Relaxed structures from a DFT study of one H2 molecule in borosilicate glass with four B to 15 Si (modelled as Si30B8O72)

They can include metastable forms, forms that only their symmetry keeps from distorting, and reference structures, such as a clean host or a free molecule. Many lattices were held, and may come from another functional. Learned potentials proposed many of the starting structures, and made any amorphous part.

A cell of the film with one added H2 (8 B, 2 H, 72 O and 30 Si atoms), relaxed in r2SCAN+rVV10:
112
Lattice="11.4489 -0.1005 -0.371 -0.1003 11.3766 -0.0489 -0.3715 -0.049 11.5936" pbc="T T T"
O 6.852 5.471 -0.123
O 10.382 7.172 0.134
Si 2.629 10.581 0.103
O 6.931 1.952 0.365
O 0.913 5.406 0.401
Si 4.947 8.854 0.357
O 4.128 7.495 0.698
Si 10.169 8.664 0.731
O 11.272 3.338 0.821
O 4.026 10.104 0.809
B 0.973 4.145 0.925
O 6.424 8.81 0.994
O 2.163 3.552 1.188
O 9.002 4.641 1.284
Si 7.474 5.157 1.331
O 1.709 11.164 1.302
O 4.556 2.623 1.538
Si 6.172 2.483 1.684
O 8.943 8.618 1.774
Si 10.182 3.774 1.937
O 4.112 5.212 1.883
O 0.043 9.236 1.894
Si 3.496 3.725 2.066
O 6.683 3.97 2.07
O 7.374 6.546 2.134
Si 3.794 6.769 2.092
Si 7.446 8.163 2.085
O 11.049 0.246 2.326
Si 0.669 10.629 2.424
O 2.256 6.999 2.544
O 9.726 2.452 2.746
O 6.464 1.459 2.904
O 10.956 4.769 2.946
O 4.722 7.41 3.244
Si 10.565 1.261 3.479
O 6.995 8.718 3.526
O 3.135 3.562 3.641
B 10.673 5.836 3.735
O -0.042 7.075 3.912
O 1.349 10.35 3.872
Si 1.579 7.009 4.013
Si 5.51 8.493 4.135
O 4.755 9.917 4.138
Si 6.047 1.569 4.461
O 9.595 0.557 4.56
O 0.405 1.916 4.668
O 4.662 0.807 4.809
O 5.899 3.129 4.827
O 1.971 5.663 4.803
O 9.78 5.756 4.768
O 1.998 8.312 4.865
B 1.221 9.446 4.897
Si 2.843 4.332 5.042
B 4.312 10.863 5.009
O 7.185 0.957 5.415
O 5.681 7.889 5.599
Si 8.729 1.095 5.819
O 4.195 4.805 5.792
O 0.342 9.655 5.928
O 2.091 3.326 6.04
Si 1.19 1.997 6.086
Si 5.548 3.998 6.134
O 9.164 2.612 6.232
O 3.683 10.485 6.168
O 2.136 0.738 6.344
Si 10.275 5.827 6.318
O 6.717 5.07 6.396
O 11.05 4.457 6.676
Si 11.133 8.7 6.784
O -0.212 7.204 6.883
O 9.564 9.072 6.936
B 2.839 11.242 6.941
O 6.949 9.76 7.009
O 8.969 0.192 7.129
Si 6.064 8.403 7.063
Si 10.422 3.05 7.186
O 0.153 2.064 7.338
O 9.04 5.847 7.334
O 5.358 3.018 7.411
Si 8.452 10.085 7.548
Si 7.471 5.815 7.604
O 7.021 7.338 7.791
O 4.68 8.45 7.868
O 2.772 11.03 8.298
O 0.489 9.132 8.518
O 9.941 3.092 8.716
Si 5.231 2.513 8.941
O 7.133 5.054 8.986
O 3.928 1.602 9.103
O 8.438 10.015 9.147
O 2.592 7.645 9.237
Si 4.193 7.8 9.249
B 3.172 0.503 9.378
O 6.573 1.685 9.351
O 4.877 6.362 9.542
H -0.187 0.423 9.739
Si 1.193 8.297 9.718
B 9.434 3.709 9.83
O 5.069 3.784 9.941
Si 5.871 5.185 10.008
O 0.18 7.089 10.092
O 9.85 4.974 10.166
H -0.275 0.646 10.446
O 4.703 8.871 10.351
B 8.718 10.509 10.382
O 2.725 0.283 10.648
O 8.526 3.011 10.591
Si 7.531 1.725 10.667
O 8.372 0.359 10.839
Si 10.845 6.08 10.803
O 1.485 9.289 10.972
O 9.462 9.729 11.214

A cell of the film with one added H2 (8 B, 2 H, 72 O and 30 Si atoms), relaxed in r2SCAN+rVV10:
112
Lattice="11.4489 -0.1005 -0.371 -0.1003 11.3766 -0.0489 -0.3715 -0.049 11.5936" pbc="T T T"
O 6.853 5.474 -0.125
O 10.378 7.179 0.123
Si 2.613 10.586 0.097
Si 4.939 8.864 0.346
O 6.935 1.949 0.366
O 0.904 5.412 0.418
O 4.11 7.513 0.695
Si 10.171 8.672 0.72
O 11.275 3.334 0.826
O 4.026 10.126 0.782
B 0.972 4.146 0.928
O 6.412 8.814 0.988
O 2.166 3.555 1.178
O 9.006 4.643 1.281
Si 7.478 5.161 1.328
O 1.702 11.161 1.306
O 4.561 2.628 1.537
Si 6.176 2.486 1.683
O 8.933 8.635 1.749
Si 10.184 3.774 1.938
O 4.113 5.219 1.861
O 0.039 9.233 1.899
Si 3.499 3.733 2.056
O 6.688 3.974 2.068
O 7.382 6.553 2.126
Si 3.791 6.774 2.085
Si 7.443 8.169 2.072
O 11.041 0.241 2.332
Si 0.662 10.627 2.428
O 2.256 6.997 2.549
O 9.725 2.454 2.749
O 6.469 1.465 2.905
O 10.958 4.769 2.947
O 4.728 7.405 3.235
Si 10.563 1.263 3.483
O 6.998 8.721 3.517
O 3.138 3.579 3.633
B 10.676 5.832 3.74
O -0.045 7.075 3.917
O 1.346 10.351 3.875
Si 1.576 7.01 4.016
Si 5.513 8.49 4.126
O 4.754 9.911 4.128
Si 6.048 1.571 4.461
O 9.597 0.565 4.57
O 0.408 1.916 4.665
O 4.666 0.801 4.802
O 5.887 3.13 4.828
O 1.965 5.666 4.81
O 9.787 5.744 4.777
O 1.996 8.314 4.867
B 1.218 9.448 4.9
Si 2.844 4.338 5.039
B 4.315 10.857 5
O 7.187 0.97 5.42
O 5.687 7.886 5.59
Si 8.731 1.101 5.829
O 4.193 4.812 5.793
O 0.341 9.656 5.932
O 2.096 3.325 6.033
Si 1.197 1.996 6.082
Si 5.541 3.998 6.137
O 3.688 10.48 6.16
O 2.148 0.739 6.334
O 9.171 2.614 6.251
Si 10.279 5.822 6.327
O 6.717 5.063 6.397
O 11.059 4.457 6.695
Si 11.13 8.701 6.787
O -0.214 7.204 6.889
O 9.56 9.071 6.934
B 2.848 11.241 6.933
O 6.945 9.757 7.006
O 8.962 0.191 7.136
Si 6.063 8.398 7.056
Si 10.436 3.045 7.2
O 0.165 2.06 7.336
O 9.039 5.838 7.338
O 5.344 3.02 7.415
Si 8.447 10.082 7.547
Si 7.47 5.81 7.604
O 7.022 7.334 7.785
O 4.677 8.438 7.857
O 2.782 11.032 8.289
O 0.484 9.133 8.522
O 9.967 3.074 8.735
Si 5.223 2.514 8.946
H 1.718 4.471 8.996
O 7.128 5.052 8.986
O 3.919 1.606 9.12
O 8.433 10.007 9.147
O 2.59 7.647 9.231
Si 4.19 7.796 9.242
B 3.153 0.508 9.373
O 6.566 1.685 9.351
O 4.872 6.358 9.541
H 2.014 4.145 9.6
Si 1.191 8.294 9.718
B 9.443 3.703 9.835
O 5.067 3.783 9.949
Si 5.869 5.184 10.009
O 0.183 7.081 10.089
O 9.854 4.971 10.165
O 4.704 8.87 10.34
B 8.723 10.512 10.375
O 2.669 0.29 10.631
O 8.52 3.016 10.587
Si 7.53 1.728 10.664
O 8.381 0.366 10.824
Si 10.845 6.079 10.804
O 1.478 9.283 10.976
O 9.488 9.746 11.202

A cell of the film with one added H2 (8 B, 2 H, 72 O and 30 Si atoms), relaxed in r2SCAN+rVV10:
112
Lattice="11.4489 -0.1005 -0.371 -0.1003 11.3766 -0.0489 -0.3715 -0.049 11.5936" pbc="T T T"
O 6.808 5.502 -0.095
O 10.293 7.169 0.104
Si 2.737 10.571 0.173
Si 5.056 8.853 0.305
O 7.044 2.035 0.367
O 0.864 5.435 0.452
O 4.232 7.501 0.661
Si 10.193 8.666 0.721
O 4.183 10.124 0.798
O 6.546 8.777 0.904
O 2.208 3.628 1.138
B 1.01 4.278 1.146
O 9.008 4.572 1.17
Si 7.505 5.169 1.321
O 4.621 2.682 1.368
O 1.858 11.101 1.429
Si 6.214 2.526 1.653
O 9.012 8.68 1.818
O 0.112 9.173 1.848
O 0.006 3.731 1.875
O 4.133 5.24 1.906
Si 3.561 3.726 1.994
O 6.718 4.002 2.111
O 7.499 6.56 2.137
Si 3.831 6.804 2.052
Si 7.515 8.181 2.069
Si 10 3.776 2.167
O 11.096 0.164 2.274
O 2.277 7.084 2.407
Si 0.726 10.546 2.448
O 9.623 2.272 2.633
O 6.394 1.475 2.866
O 4.727 7.439 3.231
Si 10.552 1.174 3.405
O -0.112 6.586 3.388
O 9.979 4.625 3.545
O 6.987 8.765 3.471
O 3.286 3.427 3.57
B 10.389 5.882 3.809
Si 1.444 6.837 3.768
O 1.28 10.248 3.948
Si 5.525 8.513 4.117
O 4.732 9.913 4.169
Si 6.045 1.538 4.441
O 9.645 0.439 4.525
O 2.005 5.527 4.516
O 0.369 1.916 4.578
O 4.65 0.809 4.829
O 1.574 8.059 4.802
O 5.989 3.084 4.882
Si 2.906 4.256 4.917
O 9.891 6.494 4.924
B 1.073 9.319 4.939
B 4.279 10.868 5.028
O 7.201 0.826 5.3
O 5.747 7.889 5.569
Si 8.732 1.02 5.734
O 4.218 4.764 5.719
O 2.1 3.306 5.925
Si 1.151 2.014 6
O 9.11 2.572 6.063
Si 5.569 3.981 6.146
O 0.383 9.635 6.08
O 3.613 10.495 6.165
O 2.059 0.746 6.334
O 10.922 4.53 6.419
O 6.725 5.065 6.442
Si 10.297 6.019 6.422
B 2.774 11.266 6.936
Si 10.335 3.125 6.992
Si 6.067 8.399 7.049
O 9.587 9.07 7.038
O 6.954 9.755 7.022
O 8.962 0.187 7.095
O 0.104 2.17 7.23
O -0.096 7.235 7.274
O 5.337 3.027 7.437
O 9.043 5.903 7.41
Si -0.273 8.85 7.351
Si 7.471 5.826 7.648
Si 8.448 10.098 7.573
O 6.992 7.341 7.822
O 4.656 8.43 7.81
O 2.734 11.081 8.298
O 9.833 3.22 8.511
O 0.485 9.282 8.712
Si 5.262 2.515 8.97
O 7.138 5.068 9.034
O 3.996 1.564 9.166
O 2.592 7.696 9.235
Si 4.195 7.808 9.217
O 8.403 10.07 9.171
B 3.185 0.498 9.404
O 6.635 1.727 9.359
O 4.853 6.358 9.524
B 9.463 3.749 9.716
Si 1.228 8.342 9.815
O 5.073 3.786 9.965
Si 5.852 5.199 10.027
O 9.919 4.982 10.098
O 0.218 7.138 10.181
O 4.761 8.879 10.295
B 8.739 10.531 10.404
O 8.667 2.987 10.534
O 2.731 0.26 10.675
Si 7.615 1.76 10.66
H 0.165 1.469 10.849
Si 10.833 6.099 10.822
O 8.425 0.382 10.882
H 11.062 1.327 10.979
O 1.596 9.255 11.1
O 9.506 9.738 11.202

A cell of the film with one added H2 (8 B, 2 H, 72 O and 30 Si atoms), relaxed in r2SCAN+rVV10:
112
Lattice="11.4489 -0.1005 -0.371 -0.1003 11.3766 -0.0489 -0.3715 -0.049 11.5936" pbc="T T T"
O 9.792 9.787 -0.341
O 6.846 5.477 -0.122
O 10.414 7.177 0.106
Si 2.636 10.57 0.099
Si 4.965 8.851 0.342
O 6.925 1.937 0.359
O 0.924 5.396 0.383
O 4.137 7.497 0.688
Si 10.171 8.649 0.735
O 11.244 3.351 0.808
O 4.046 10.106 0.789
B 0.958 4.143 0.925
O 6.444 8.795 0.972
O 2.134 3.541 1.22
O 8.981 4.647 1.301
Si 7.45 5.152 1.338
O 1.725 11.148 1.305
O 4.534 2.63 1.497
Si 6.146 2.476 1.664
H 8.381 11.062 1.703
O 8.96 8.523 1.784
Si 10.171 3.781 1.94
O 4.089 5.218 1.879
O 0.034 9.245 1.898
Si 3.487 3.725 2.063
O 6.66 3.957 2.061
Si 3.787 6.779 2.082
Si 7.442 8.141 2.082
O 7.321 6.528 2.156
H 7.862 11.256 2.199
O 11.082 0.265 2.333
Si 0.68 10.628 2.428
O 2.248 7.022 2.525
O 9.732 2.458 2.759
O 6.405 1.463 2.899
O 10.956 4.78 2.937
O 4.71 7.422 3.24
Si 10.587 1.274 3.486
O 6.99 8.728 3.51
O 3.167 3.547 3.647
B 10.679 5.839 3.737
O -0.037 7.08 3.918
O 1.365 10.343 3.871
Si 1.584 7.012 4.001
Si 5.508 8.5 4.126
O 4.761 9.928 4.138
Si 6.043 1.575 4.468
O 9.638 0.563 4.581
O 0.425 1.944 4.67
O 4.669 0.81 4.849
O 5.909 3.134 4.838
O 1.984 5.658 4.77
O 9.793 5.75 4.777
O 2.011 8.304 4.865
B 1.24 9.442 4.9
Si 2.86 4.335 5.036
B 4.31 10.862 5.018
O 7.211 0.961 5.382
O 5.696 7.894 5.588
Si 8.745 1.102 5.821
O 4.207 4.822 5.786
O 0.366 9.657 5.932
O 2.108 3.341 6.047
Si 1.205 2.014 6.091
Si 5.552 4.008 6.139
O 9.173 2.619 6.242
O 3.661 10.469 6.159
O 2.148 0.753 6.347
Si 10.286 5.83 6.326
O 6.727 5.073 6.402
O 11.059 4.462 6.698
O -0.204 7.209 6.885
O 9.574 9.083 6.918
B 2.837 11.242 6.939
O 6.958 9.764 7.008
O 8.963 0.202 7.138
Si 6.075 8.406 7.053
Si 10.432 3.052 7.198
Si -0.305 8.807 7.153
O 0.166 2.072 7.341
O 9.048 5.853 7.34
O 5.344 3.03 7.414
Si 8.462 10.086 7.544
Si 7.48 5.82 7.609
O 7.03 7.343 7.787
O 4.688 8.451 7.852
O 2.78 11.029 8.295
O 0.489 9.139 8.523
O 9.952 3.076 8.73
Si 5.218 2.519 8.943
O 7.138 5.06 8.99
O 3.913 1.613 9.112
O 8.467 9.991 9.145
O 2.603 7.651 9.218
Si 4.202 7.802 9.234
O 6.559 1.686 9.344
B 3.161 0.506 9.376
O 4.881 6.363 9.53
Si 1.203 8.292 9.709
B 9.432 3.707 9.832
O 5.069 3.789 9.946
Si 5.873 5.189 10.008
O 0.201 7.07 10.064
O 9.851 4.974 10.158
O 4.716 8.87 10.336
B 8.713 10.506 10.379
O 2.699 0.28 10.64
O 8.506 3.026 10.586
Si 7.524 1.73 10.655
O 8.388 0.376 10.793
Si 10.862 6.073 10.782
O 1.494 9.273 10.973

A cell of the film with one added H2 (8 B, 2 H, 72 O and 30 Si atoms), relaxed in r2SCAN+rVV10:
112
Lattice="11.4489 -0.1005 -0.371 -0.1003 11.3766 -0.0489 -0.3715 -0.049 11.5936" pbc="T T T"
O 6.901 5.42 -0.131
Si 2.594 10.578 0.029
O 10.406 7.144 0.067
Si 4.916 8.891 0.332
O 6.998 1.925 0.387
O 0.962 5.402 0.367
O 4.045 7.574 0.698
Si 10.191 8.637 0.658
O 4.02 10.179 0.73
O 11.336 3.328 0.792
B 1.035 4.148 0.908
O 6.378 8.811 0.995
O 2.227 3.575 1.195
O 1.636 11.113 1.214
O 9.074 4.652 1.269
Si 7.536 5.14 1.322
O 4.628 2.657 1.527
O 8.921 8.629 1.643
Si 6.236 2.475 1.699
O 4.217 5.249 1.759
Si 10.246 3.759 1.909
O 0.034 9.175 1.885
Si 3.582 3.783 2.033
Si 7.45 8.158 2.032
O 6.779 3.949 2.092
O 7.408 6.542 2.096
Si 3.821 6.772 2.071
O 11.04 0.205 2.308
Si 0.649 10.584 2.384
O 2.295 6.88 2.594
H 2.806 1.112 2.703
O 9.765 2.437 2.705
O 6.488 1.446 2.924
O 11.035 4.731 2.929
O 4.763 7.413 3.213
H 2.866 1.239 3.431
Si 10.588 1.244 3.452
O 7.054 8.696 3.497
O 3.245 3.725 3.619
B 10.735 5.772 3.747
O 1.355 10.31 3.818
O -0.012 7.034 3.939
Si 1.609 6.972 4.054
Si 5.57 8.474 4.112
O 4.836 9.909 4.132
O 9.623 0.56 4.547
Si 6.093 1.573 4.486
O 0.429 1.902 4.638
O 5.889 3.133 4.822
O 9.858 5.64 4.788
O 2.034 8.307 4.848
O 4.745 0.777 4.886
O 1.978 5.666 4.92
B 1.231 9.425 4.856
B 4.387 10.827 5.027
Si 2.904 4.358 5.067
O 7.249 1.016 5.445
O 5.734 7.85 5.57
Si 8.797 1.1 5.829
O 4.234 4.818 5.864
O 0.337 9.627 5.874
Si 1.249 1.953 6.037
O 2.181 3.257 5.981
O 2.174 0.668 6.246
Si 5.585 3.986 6.152
O 3.728 10.424 6.159
O 9.267 2.599 6.265
Si 10.345 5.769 6.337
O 6.779 5.036 6.391
O 11.151 4.43 6.748
O -0.177 7.175 6.86
O 9.591 9.035 6.924
B 2.869 11.2 6.895
Si 6.117 8.365 7.034
O 6.986 9.734 6.964
O 9.026 0.162 7.116
Si -0.29 8.772 7.117
Si 10.533 3.006 7.221
O 0.257 2.023 7.324
O 9.101 5.789 7.342
O 5.414 2.986 7.415
Si 8.483 10.059 7.521
Si 7.53 5.783 7.599
O 7.092 7.313 7.76
O 4.741 8.403 7.849
O 2.779 11.032 8.251
O 0.538 9.106 8.463
O 10.065 2.995 8.758
Si 5.264 2.483 8.944
O 7.17 5.033 8.98
O 3.952 1.583 9.099
O 8.432 10.002 9.12
O 2.632 7.602 9.186
Si 4.232 7.771 9.23
B 3.15 0.508 9.335
O 6.596 1.649 9.372
O 4.925 6.346 9.557
Si 1.23 8.255 9.659
B 9.509 3.648 9.83
O 5.101 3.76 9.934
Si 5.912 5.156 10.004
O 0.212 7.049 10.028
O 9.902 4.928 10.134
O 4.704 8.864 10.327
B 8.765 10.49 10.344
O 2.624 0.302 10.577
O 8.568 2.98 10.577
Si 7.574 1.695 10.673
O 8.426 0.332 10.829
Si 10.887 6.05 10.755
O 1.513 9.247 10.912
O 9.565 9.716 11.13

A cell of the film with one added H2 (8 B, 2 H, 72 O and 30 Si atoms), relaxed in r2SCAN+rVV10:
112
Lattice="11.4489 -0.1005 -0.371 -0.1003 11.3766 -0.0489 -0.3715 -0.049 11.5936" pbc="T T T"
O 9.724 9.799 -0.322
O 6.788 5.479 -0.122
O 10.354 7.187 0.112
Si 2.574 10.574 0.104
O 6.859 1.934 0.359
O 0.858 5.397 0.391
Si 4.907 8.856 0.351
O 4.084 7.499 0.695
Si 10.109 8.656 0.746
O 11.181 3.35 0.816
O 3.984 10.109 0.795
B 0.895 4.143 0.931
O 6.385 8.805 0.984
O 2.071 3.541 1.221
O 8.919 4.647 1.306
Si 7.388 5.152 1.339
O 1.665 11.154 1.31
O 4.47 2.627 1.502
H 8.333 11.129 1.629
Si 6.082 2.474 1.666
O 8.899 8.525 1.796
Si 10.109 3.784 1.948
O 4.025 5.217 1.882
O -0.028 9.254 1.91
Si 3.423 3.724 2.066
O 6.595 3.957 2.059
Si 3.728 6.779 2.087
Si 7.381 8.142 2.09
O 7.257 6.529 2.157
H 7.892 11.275 2.209
O 11.029 0.276 2.346
Si 0.623 10.636 2.437
O 2.188 7.028 2.525
O 9.673 2.465 2.773
O 6.347 1.464 2.901
O 10.896 4.789 2.937
O 4.648 7.417 3.25
Si 10.531 1.282 3.499
O 6.929 8.723 3.521
O 3.101 3.547 3.65
B 10.62 5.847 3.74
O -0.097 7.088 3.922
O 1.313 10.349 3.877
Si 1.524 7.017 4.002
Si 5.445 8.498 4.134
O 4.699 9.927 4.139
Si 5.985 1.577 4.47
O 9.581 0.567 4.592
O 0.366 1.955 4.683
O 5.847 3.135 4.839
O 1.921 5.661 4.769
O 9.735 5.754 4.781
O 4.613 0.809 4.852
O 1.956 8.307 4.868
B 1.188 9.447 4.905
Si 2.801 4.34 5.037
B 4.25 10.862 5.019
O 7.154 0.969 5.388
O 5.631 7.899 5.598
Si 8.688 1.107 5.831
O 4.15 4.833 5.778
O 0.316 9.662 5.939
Si 1.15 2.023 6.102
O 2.054 3.35 6.056
Si 5.491 4.013 6.138
O 3.6 10.471 6.16
O 9.118 2.623 6.254
Si 10.227 5.835 6.331
O 2.094 0.762 6.354
O 6.67 5.074 6.401
O 11.001 4.468 6.704
Si 11.087 8.71 6.785
O -0.261 7.213 6.889
O 9.517 9.089 6.909
B 2.78 11.245 6.943
O 6.901 9.767 7.018
O 8.902 0.206 7.149
Si 6.014 8.411 7.062
Si 10.377 3.058 7.209
O 8.989 5.858 7.343
O 0.114 2.079 7.354
O 5.274 3.039 7.414
Si 8.408 10.087 7.548
Si 7.42 5.822 7.61
O 6.968 7.344 7.792
O 4.63 8.462 7.862
O 2.724 11.03 8.299
O 0.425 9.141 8.53
O 9.899 3.084 8.741
Si 5.149 2.528 8.943
O 7.075 5.06 8.989
O 3.843 1.622 9.115
O 8.431 9.977 9.147
O 2.544 7.66 9.227
Si 4.144 7.81 9.242
O 6.49 1.696 9.342
B 3.099 0.51 9.38
O 4.822 6.37 9.534
Si 1.141 8.296 9.716
B 9.369 3.713 9.839
O 5.002 3.796 9.948
Si 5.811 5.193 10.009
O 0.141 7.071 10.071
O 9.783 4.981 10.17
O 4.662 8.875 10.345
B 8.654 10.505 10.38
O 2.638 0.281 10.643
O 8.441 3.027 10.588
Si 7.456 1.733 10.653
O 8.314 0.375 10.778
Si 10.798 6.078 10.79
O 1.428 9.277 10.981
